Relaxed structures from a DFT study of an O vacancy holding one H in amorphous In-Ga-Zn oxide (In:Ga:Zn = 3:2:1)

They can include metastable forms and reference structures, such as a clean host or a free molecule. Learned potentials proposed many of the starting structures, and made any amorphous part.

A periodic cell (Ga24HIn36O101Zn12, charge +1), relaxed in r2SCAN:
174
Lattice="12.9798 0 0 0 12.9798 0 0 0 12.9798" pbc="T T T"
O 2.332 3.301 0.143
O 1.914 6.784 0.11
O 3.689 11.238 0.16
O 4.489 5.061 0.331
O 0.411 9.324 0.385
In 8.054 3.395 0.481
In 8.239 7.677 0.556
In 10.951 5.201 0.69
O 8.135 1.202 0.834
Ga 9.988 1.183 0.849
In 4.557 3.019 0.807
O 11.312 12.813 0.807
O 4.29 8.623 0.891
Zn 4.001 0.028 1.099
O 10.109 3.083 1.101
O 8.947 5.652 1.095
O 12.117 6.941 1.228
Ga 0.914 3.736 1.263
In 9.869 10.876 1.373
Ga 5.743 5.835 1.536
Zn 2.913 7.479 1.614
In 0.186 0.388 1.653
Ga 4.649 10.211 1.711
O 9.431 8.778 1.887
O 0.867 11.394 1.869
O 6.78 4.239 2.028
O 5.28 11.947 2.141
O 2.394 0.487 2.182
O 5.431 1.591 2.236
In 7.046 0.188 2.314
O 0.085 2.393 2.37
O 1.531 4.956 2.534
In 0.071 9.448 2.495
O 4.281 6.361 2.648
O 6.943 6.917 2.626
O 8.313 11.543 2.562
O 3.897 3.508 2.772
O 11.417 4.986 2.872
O 11.252 10.504 2.874
O 10.242 1.105 3.02
O 1.559 7.946 2.953
O 3.177 10.431 3.009
In 0.05 6.324 3.103
In 10.848 3.05 3.155
In 8.292 5.405 3.181
O 5.804 9.636 3.189
Ga 3.194 5.046 3.386
In 3.504 1.635 3.528
Zn 6.32 2.881 3.549
Ga 1.846 11.886 3.466
Ga 10.157 8.333 3.569
O 0.132 0.05 3.89
O 11.985 8.068 3.922
In 5.586 7.706 3.953
In 7.641 10.283 4.118
O 7.55 1.257 4.169
Ga 0.296 1.841 4.261
O 9.272 3.945 4.325
O 9.509 6.721 4.342
In 4.656 11.369 4.253
O 0.817 10.495 4.375
Ga 9.321 0.903 4.633
In 11.813 11.477 4.596
In 2.43 9.088 4.66
O 3.056 12.765 4.663
O 1.887 2.34 4.942
O 6.551 4.291 4.878
Zn 10.868 5.317 4.922
O 3.846 7.603 4.929
O 9.283 9.335 4.871
O 6.491 11.796 4.973
H 9.815 12.402 5.001
O 4.876 1.809 5.099
O 11.904 2.672 5.077
O 3.199 4.904 5.227
O 12.958 5.559 5.231
O 6.664 8.484 5.601
Zn 12.718 7.482 5.781
O 3.836 10.3 5.826
In 6.456 0.59 6.035
Zn 8.503 7.703 5.99
Zn 3.243 1.131 6.243
In 4.982 3.71 6.161
In 1.379 4.077 6.176
In 8.262 3.97 6.255
O 1.497 8.045 6.271
O 9.403 1.787 6.366
O 11.36 11.188 6.508
In 3.324 6.615 6.633
O 10.45 4.66 6.799
O 7.885 6.032 6.808
O 11.125 7.61 6.856
O 6.627 2.412 7.022
In 11.26 2.741 7.206
O 3.319 2.86 7.217
Ga 5.855 8.677 7.241
Ga 4.306 11.12 7.381
O 7.788 12.529 7.353
O 4.456 12.972 7.358
O 0.361 2.847 7.645
In 10.678 9.514 7.644
O 5.009 5.19 7.735
O 4.109 8.179 7.733
Zn 1.595 9.239 7.743
O 8.594 9.201 7.723
O 2.07 5.399 7.754
Ga 9.391 0.353 7.886
Ga 10.897 6.101 7.894
O 5.968 10.428 7.863
O 11.201 0.869 8.163
Ga 6.742 5.795 8.284
O 12.868 10.014 8.295
Ga 7.836 10.89 8.257
In 12.096 12 8.345
O 7.894 4.051 8.503
O 2.93 10.522 8.474
O 6.482 7.663 8.637
O 9.791 11.549 8.664
O 1.037 12.887 8.722
Ga 7.146 2.38 8.799
In 3.248 4.064 8.943
Ga 0.923 1.759 8.992
O 12.251 5.674 9.01
Zn 4.269 0.94 9.082
Zn 1.017 6.354 9.187
O 9.702 6.672 9.22
O 8.613 1.336 9.292
O 1.675 8.122 9.45
O 10.733 3.381 9.574
Ga 2.164 11.719 9.624
O 2.656 2.031 9.668
In 8.158 8.196 9.713
O 5.792 1.78 9.817
In 3.732 8.409 9.757
O 10.767 9.062 9.836
O 7.847 10.311 10.114
In 9.087 4.88 10.16
O 7.199 5.861 10.2
In 12.905 9.434 10.302
O 1.446 4.837 10.437
O 3.619 12.526 10.4
Ga 9.697 2.154 10.528
O 11.899 11.547 10.514
Zn 10.001 10.818 10.564
O 0.164 2.016 10.696
O 4.126 4.242 10.736
In 12.387 4.242 10.729
Ga 10.705 7.323 10.828
O 1.543 10.607 10.938
O 4.796 9.661 11.017
O 4.353 7.033 11.222
O 12.492 7.638 11.277
O 8.608 3.344 11.427
In 5.8 5.154 11.508
O 10.737 5.513 11.513
Ga 4.61 11.421 11.503
In 12.144 0.265 11.616
O 9.087 7.853 11.608
Zn 5.987 1.299 11.676
In 2.26 1.727 11.725
O 10.358 1.181 11.87
Ga 7.468 10.794 11.897
O 6.241 12.216 11.863
In 2.795 5.33 11.977
Ga 5.305 8.277 12.349
O 9.237 11.078 12.39
O 6.215 3.137 12.453
O 1.033 0.161 12.605
O 4.138 1.263 12.592
Ga 0.273 7.536 12.933
O 6.837 9.343 12.855
O 12.677 4.2 12.957
O 6.423 6.72 12.954
In 1.63 10.977 12.96

A periodic cell (Ga24HIn36O101Zn12, charge +1), relaxed in HSE06:
174
Lattice="12.9798 0 0 0 12.9798 0 0 0 12.9798" pbc="T T T"
O 2.316 3.308 0.136
O 1.919 6.787 0.096
O 3.673 11.24 0.165
O 4.495 5.051 0.336
O 0.445 9.323 0.418
In 8.031 3.348 0.476
In 8.254 7.684 0.511
In 10.951 5.207 0.691
O 8.141 1.185 0.846
In 4.542 3.014 0.807
O 11.322 12.838 0.811
Ga 9.993 1.193 0.859
O 4.299 8.636 0.9
Zn 3.989 0.025 1.104
O 10.076 3.097 1.11
O 8.975 5.713 1.104
O 12.139 6.92 1.221
Ga 0.902 3.739 1.263
In 9.848 10.863 1.38
Ga 5.749 5.828 1.552
Zn 2.913 7.477 1.611
In 0.19 0.386 1.655
Ga 4.632 10.216 1.733
O 9.432 8.777 1.863
O 0.874 11.405 1.869
O 6.817 4.238 2.022
O 2.395 0.495 2.199
O 5.43 1.593 2.234
O 5.274 11.944 2.151
In 7.035 0.185 2.309
O 0.091 2.385 2.362
O 1.527 4.958 2.529
In 0.079 9.457 2.505
O 4.271 6.351 2.649
O 8.3 11.543 2.558
O 6.921 6.887 2.673
O 3.885 3.497 2.766
O 11.427 4.98 2.868
O 11.257 10.517 2.862
O 10.234 1.127 3.019
O 1.556 7.951 2.959
O 3.175 10.435 3.025
In 8.33 5.425 3.146
In 0.052 6.326 3.096
In 10.834 3.062 3.153
O 5.794 9.633 3.208
Ga 3.189 5.037 3.386
In 3.51 1.635 3.536
Zn 6.337 2.881 3.542
Ga 10.152 8.336 3.55
Ga 1.846 11.894 3.466
O 0.131 0.052 3.892
O 11.98 8.07 3.903
In 5.575 7.707 3.967
In 7.622 10.297 4.107
O 7.547 1.233 4.162
Ga 0.301 1.847 4.243
O 9.268 3.968 4.318
O 9.521 6.726 4.331
In 4.643 11.364 4.271
O 0.819 10.496 4.364
Ga 9.32 0.907 4.625
In 11.825 11.477 4.586
In 2.426 9.087 4.664
O 3.057 12.764 4.66
O 9.245 9.329 4.829
O 1.882 2.346 4.937
O 6.545 4.252 4.901
Zn 10.876 5.321 4.921
O 3.838 7.606 4.934
O 11.901 2.666 5.05
O 6.473 11.789 4.981
H 9.833 12.411 5.007
O 4.869 1.795 5.107
O 3.203 4.909 5.229
O 12.978 5.559 5.221
O 6.643 8.452 5.622
Zn 12.727 7.476 5.77
O 3.814 10.303 5.834
In 6.459 0.589 6.025
Zn 8.483 7.682 5.955
Zn 3.251 1.12 6.248
In 4.99 3.695 6.172
In 8.263 3.97 6.247
In 1.409 4.073 6.181
O 9.398 1.806 6.345
O 1.502 8.057 6.277
O 11.394 11.164 6.492
In 3.325 6.624 6.634
O 10.481 4.657 6.801
O 7.893 6.011 6.806
O 11.149 7.611 6.87
O 6.621 2.389 7.028
In 11.277 2.734 7.149
O 3.32 2.864 7.214
Ga 5.878 8.658 7.276
O 7.796 12.542 7.34
Ga 4.305 11.102 7.391
O 4.442 12.952 7.37
O 0.364 2.85 7.634
In 10.694 9.515 7.631
O 5.029 5.168 7.739
O 8.614 9.232 7.706
O 2.096 5.395 7.761
O 4.141 8.14 7.773
Zn 1.583 9.239 7.761
Ga 9.393 0.372 7.875
Ga 10.905 6.098 7.9
O 5.975 10.42 7.859
O 11.207 0.877 8.103
Ga 7.846 10.907 8.238
Ga 6.761 5.775 8.292
O 12.864 10.034 8.311
In 12.085 12.012 8.335
O 7.921 4.03 8.486
O 2.927 10.517 8.483
O 6.547 7.647 8.649
O 9.807 11.572 8.639
O 1.027 12.891 8.72
Ga 7.157 2.372 8.793
In 3.278 4.059 8.935
Ga 0.923 1.765 8.99
Zn 4.27 0.924 9.093
O 12.239 5.714 9.051
Zn 1.03 6.337 9.196
O 9.695 6.654 9.217
O 8.63 1.341 9.293
O 1.673 8.12 9.461
O 10.737 3.391 9.618
Ga 2.15 11.717 9.621
O 2.653 2.037 9.673
In 8.216 8.237 9.678
O 5.799 1.774 9.806
In 3.715 8.395 9.779
O 10.751 9.065 9.811
O 7.867 10.34 10.098
In 9.082 4.873 10.168
O 7.178 5.788 10.2
In 12.882 9.456 10.3
O 3.607 12.511 10.402
Ga 9.695 2.161 10.544
O 1.426 4.838 10.463
O 11.883 11.575 10.507
Zn 9.996 10.839 10.55
O 0.168 2.003 10.693
O 4.113 4.272 10.731
In 12.377 4.251 10.743
Ga 10.711 7.313 10.813
O 1.504 10.631 10.945
O 4.768 9.656 11.025
O 4.362 7.039 11.235
O 12.466 7.699 11.304
O 8.604 3.345 11.44
In 5.785 5.16 11.524
O 10.734 5.524 11.522
Ga 4.594 11.411 11.509
In 12.142 0.273 11.626
O 9.086 7.852 11.572
Zn 5.953 1.298 11.666
In 2.239 1.738 11.724
O 10.363 1.188 11.879
Ga 7.468 10.796 11.883
O 6.226 12.199 11.861
In 2.786 5.316 11.986
Ga 5.307 8.277 12.358
O 9.232 11.071 12.398
O 6.197 3.128 12.461
O 1.025 0.172 12.611
O 4.11 1.27 12.597
O 6.852 9.327 12.816
Ga 0.282 7.549 12.938
O 12.653 4.182 12.965
O 6.425 6.718 12.977
In 1.622 10.987 12.961
